Relaxed structures: Fm-3m BaS(100) on Cc Ga2Se3(010)

6 cells of BaS(100) on 3 of Ga2Se3(010), with [001] along [001]; the film is strained by +4.3% and −1.0% in the plane and −0.3% along its normal. The learned potential PET-MAD placed the film on the substrate, for up to three pairs of terminations. DFT then relaxed up to 6 Å on each side of the interface, with the rest of the substrate held and the rest of the film rigid, and the same atoms of each slab alone.

The strained slab of Fm-3m BaS(100) alone (36 Ba and 36 S atoms), relaxed in r2SCAN+rVV10:
72
Lattice="6.6577 0 0 0.2319 18.9813 0 0 0 30.24" pbc="T T F"
Ba 2.778 0.469 7.217
S 6.107 0.47 7.218
S 2.818 3.635 7.217
Ba 6.146 3.634 7.217
Ba 2.856 6.795 7.219
S 6.186 6.797 7.219
S 2.898 9.962 7.217
Ba 6.225 9.961 7.217
Ba 2.934 13.124 7.218
S 6.264 13.126 7.218
S 2.972 16.289 7.217
Ba 6.3 16.287 7.217
S 2.775 0.474 10.33
Ba 6.104 0.473 10.335
Ba 2.816 3.637 10.335
S 6.142 3.639 10.33
S 2.853 6.801 10.33
Ba 6.185 6.8 10.336
Ba 2.895 9.963 10.335
S 6.221 9.966 10.329
S 2.926 13.13 10.33
Ba 6.264 13.127 10.337
Ba 2.971 16.289 10.335
S 6.296 16.292 10.329
Ba 2.776 0.474 13.531
S 6.104 0.474 13.531
S 2.814 3.637 13.531
Ba 6.143 3.637 13.531
Ba 2.853 6.801 13.531
S 6.182 6.801 13.531
S 2.892 9.964 13.531
Ba 6.221 9.964 13.531
Ba 2.93 13.128 13.531
S 6.259 13.128 13.531
S 2.969 16.291 13.531
Ba 6.298 16.291 13.531
S 2.776 0.474 16.714
Ba 6.104 0.474 16.714
Ba 2.814 3.637 16.714
S 6.143 3.637 16.714
S 2.853 6.801 16.714
Ba 6.182 6.801 16.714
Ba 2.892 9.964 16.714
S 6.221 9.964 16.714
S 2.93 13.128 16.714
Ba 6.259 13.128 16.714
Ba 2.969 16.291 16.714
S 6.298 16.291 16.714
Ba 2.782 0.476 19.906
S 6.101 0.477 19.913
S 2.811 3.641 19.913
Ba 6.149 3.639 19.906
Ba 2.859 6.803 19.906
S 6.178 6.805 19.913
S 2.888 9.968 19.913
Ba 6.227 9.966 19.906
Ba 2.937 13.13 19.906
S 6.255 13.132 19.913
S 2.965 16.295 19.913
Ba 6.304 16.293 19.906
S 2.778 0.473 23.023
Ba 6.107 0.471 23.021
Ba 2.817 3.634 23.021
S 6.146 3.636 23.023
S 2.855 6.8 23.023
Ba 6.184 6.798 23.021
Ba 2.894 9.961 23.021
S 6.223 9.963 23.023
S 2.933 13.127 23.023
Ba 6.261 13.125 23.021
Ba 2.971 16.288 23.021
S 6.3 16.29 23.023
